Relaxed surfaces of MnB4 (P63/mmc)

Miller indices refer to the conventional cell with roughly a = 2.8 Å, c = 10.3 Å. A slab's termination, or an adsorbate's site, needn't be the most stable one. Unless it was free, the lattice is the bulk crystal's, which may come from another functional.

A (10-10) slab (40 B and 10 Mn atoms, net moment 10.4 μB), relaxed in r2SCAN:
50
Lattice="2.8552 0 0 0 10.1549 0 0 0 24.9948" pbc="T T F"
B 1.428 0.282 7.154
Mn 1.428 2.539 7.181
B 1.428 4.796 7.154
B 1.428 6.529 7.186
B 1.428 8.704 7.186
B 0 1.076 7.842
B 0 4.001 7.842
B 0 5.659 7.847
B 0 9.573 7.847
Mn 0 7.616 8.128
B 0 0.492 9.604
Mn 0 2.539 9.631
B 0 4.585 9.604
B 0 6.29 9.654
B 0 8.943 9.654
B 1.428 1.248 10.427
B 1.428 3.829 10.427
B 1.428 5.53 10.427
B 1.428 9.703 10.427
Mn 1.428 7.616 10.487
B 1.428 0.457 12.083
Mn 1.428 2.539 12.083
B 1.428 4.621 12.083
B 1.428 6.316 12.096
B 1.428 8.916 12.096
B 0 1.238 12.899
B 0 3.839 12.899
B 0 5.534 12.912
Mn 0 7.616 12.912
B 0 9.698 12.912
Mn 0 2.539 14.508
B 0 0.452 14.568
B 0 4.625 14.568
B 0 6.326 14.567
B 0 8.906 14.567
B 1.428 1.212 15.341
B 1.428 3.865 15.341
B 1.428 5.57 15.391
Mn 1.428 7.616 15.363
B 1.428 9.663 15.391
Mn 1.428 2.539 16.867
B 1.428 0.582 17.148
B 1.428 4.496 17.148
B 1.428 6.154 17.153
B 1.428 9.079 17.153
B 0 1.451 17.809
B 0 3.626 17.809
B 0 5.359 17.841
Mn 0 7.616 17.814
B 0 9.873 17.841

A (10-11) slab (40 B and 10 Mn atoms, net moment 11.4 μB), relaxed in r2SCAN:
50
Lattice="2.8552 0 0 1.4276 10.4516 0 0 0 26.5068" pbc="T T F"
B 1.428 5.788 7.546
B 2.855 4.971 7.798
B 1.428 8.313 7.784
B 1.428 9.959 8.158
Mn 2.855 6.96 8.393
B 2.855 8.936 8.605
Mn 2.855 1.587 8.685
B 1.428 0.091 9.042
B 2.855 3.714 9.052
B 2.855 5.314 9.577
B 1.428 2.794 9.674
B 1.428 4.388 10.182
B 2.855 7.883 10.192
B 2.855 9.545 10.577
Mn 1.428 6.416 10.685
Mn 1.428 1.086 11.061
B 1.428 8.449 11.137
B 1.428 3.118 11.512
B 1.428 10.095 11.546
B 1.428 4.752 11.958
B 2.855 2.173 12.135
B 2.855 3.81 12.57
B 1.428 7.289 12.566
B 1.428 8.946 12.963
Mn 2.855 5.834 13.068
Mn 2.855 0.523 13.439
B 2.855 7.863 13.543
B 2.855 2.546 13.936
B 2.855 9.52 13.941
B 2.855 4.184 14.371
B 1.428 1.604 14.548
B 1.428 3.239 14.995
B 2.855 6.713 14.96
Mn 1.428 5.271 15.446
B 2.855 8.36 15.37
Mn 2.855 10.392 15.822
B 1.428 7.264 15.93
B 1.428 1.969 16.325
B 1.428 8.925 16.314
B 1.428 3.562 16.833
B 2.855 1.043 16.93
B 2.855 2.642 17.455
B 1.428 6.266 17.465
Mn 2.855 4.77 17.822
B 1.428 7.872 17.901
Mn 1.428 9.849 18.114
B 2.855 6.849 18.349
B 2.855 1.386 18.709
B 2.855 8.496 18.722
B 1.428 0.568 18.96

A (20-21) slab (72 B and 18 Mn atoms, net moment 21.2 μB), relaxed in r2SCAN:
90
Lattice="2.8552 0 0 1.4276 20.4598 0 0 0 25.844" pbc="T T F"
B 1.428 6.105 7.54
B 1.428 8.667 7.485
B 1.428 10.332 7.697
B 2.855 5.324 7.87
Mn 1.428 12.539 7.975
Mn 2.855 7.377 8.238
B 1.428 14.731 8.236
B 2.855 9.375 8.252
B 2.855 11.032 8.466
B 1.428 16.439 8.483
B 1.428 18.561 8.715
B 2.855 13.864 8.833
B 1.428 20.278 8.864
B 2.855 15.498 9.042
Mn 2.855 2.01 9.141
B 2.855 4.205 9.255
Mn 2.855 17.391 9.548
B 2.855 19.348 9.478
B 1.428 0.524 9.648
B 2.855 5.861 9.594
B 2.855 8.49 9.927
B 1.428 3.359 9.967
B 2.855 10.179 10.125
B 1.428 5 10.297
Mn 2.855 12.213 10.399
Mn 1.428 7.077 10.573
B 2.855 14.233 10.646
B 1.428 9.146 10.811
B 2.855 15.91 10.917
B 1.428 10.83 11.033
B 2.855 18.524 11.21
B 2.855 20.226 11.329
B 1.428 13.378 11.362
Mn 1.428 1.804 11.57
B 1.428 15.062 11.589
B 1.428 3.886 11.766
Mn 1.428 17.122 11.887
B 1.428 5.57 12.02
B 1.428 19.202 12.053
B 2.855 0.431 12.218
B 1.428 8.152 12.355
B 2.855 3.028 12.493
B 1.428 9.839 12.574
B 2.855 4.704 12.736
Mn 1.428 11.901 12.838
Mn 2.855 6.766 13.006
B 1.428 13.963 13.108
B 2.855 8.827 13.27
B 1.428 15.639 13.351
B 2.855 10.515 13.489
B 1.428 18.236 13.626
B 2.855 13.097 13.824
B 1.428 19.925 13.791
Mn 2.855 1.545 13.957
B 2.855 14.781 14.078
B 2.855 3.605 14.255
Mn 2.855 16.863 14.274
B 2.855 5.289 14.482
B 2.855 18.901 14.515
B 1.428 0.143 14.634
B 2.855 7.837 14.811
B 1.428 2.757 14.927
B 2.855 9.521 15.033
B 1.428 4.434 15.198
Mn 2.855 11.59 15.271
Mn 1.428 6.454 15.445
B 2.855 13.666 15.547
B 1.428 8.488 15.719
B 1.428 10.177 15.917
B 2.855 15.308 15.877
B 2.855 18.143 16.196
Mn 1.428 1.276 16.296
B 1.428 12.806 16.25
B 2.855 19.779 16.366
B 1.428 14.462 16.589
Mn 1.428 16.657 16.703
B 1.428 3.169 16.802
B 1.428 4.803 17.011
B 1.428 18.849 16.98
B 2.855 0.106 17.129
B 2.855 2.228 17.361
B 1.428 7.635 17.378
B 2.855 3.936 17.608
B 1.428 9.291 17.592
Mn 1.428 11.29 17.606
Mn 2.855 6.128 17.869
B 1.428 13.343 17.974
B 2.855 8.335 18.147
B 2.855 12.562 18.304
B 2.855 10 18.359

A (10-12) slab (40 B and 10 Mn atoms, net moment 13.4 μB), relaxed in r2SCAN with the first 19 atoms held:
50
Lattice="2.8552 0 0 0 11.2951 0 0 0 25.3936" pbc="T T F"
B 1.428 7.655 10.843
Mn 0 6.126 11.015
B 0 2.711 11.186
B 1.428 1.647 11.584
B 1.428 9.18 11.586
B 0 4.236 11.929
B 0 7.997 11.927
B 1.428 3.172 12.327
Mn 1.428 11.051 12.498
B 0 9.522 12.67
B 0 6.572 13.067
Mn 1.428 5.043 13.239
B 1.428 1.628 13.409
B 0 0.564 13.808
B 0 8.097 13.809
B 1.428 6.915 14.15
B 1.428 3.153 14.152
B 0 2.089 14.55
Mn 0 9.969 14.721
B 1.428 10.893 7.301
B 0 9.946 7.437
B 0 0.244 7.883
B 1.428 5.295 7.914
B 0 6.135 7.855
Mn 1.428 1.789 8.12
B 0 8.601 8.449
B 1.428 3.814 8.892
Mn 1.428 7.126 8.913
B 0 2.793 9.32
B 0 10.186 9.323
B 1.428 9.014 9.619
B 1.428 5.276 9.718
B 0 4.244 10.126
Mn 0 0.814 10.284
B 1.428 10.522 10.361
B 1.428 8.431 14.874
B 1.428 5.531 15.316
Mn 0 3.998 15.451
B 0 0.561 15.616
B 1.428 10.819 16.026
B 1.428 7.017 16.123
B 0 2.019 16.424
B 0 5.886 16.457
Mn 1.428 8.935 16.833
B 1.428 0.996 16.855
B 0 7.49 17.056
Mn 1.428 3.121 17.568
B 0 4.62 17.554
B 1.428 10.785 17.825
B 0 9.94 17.902
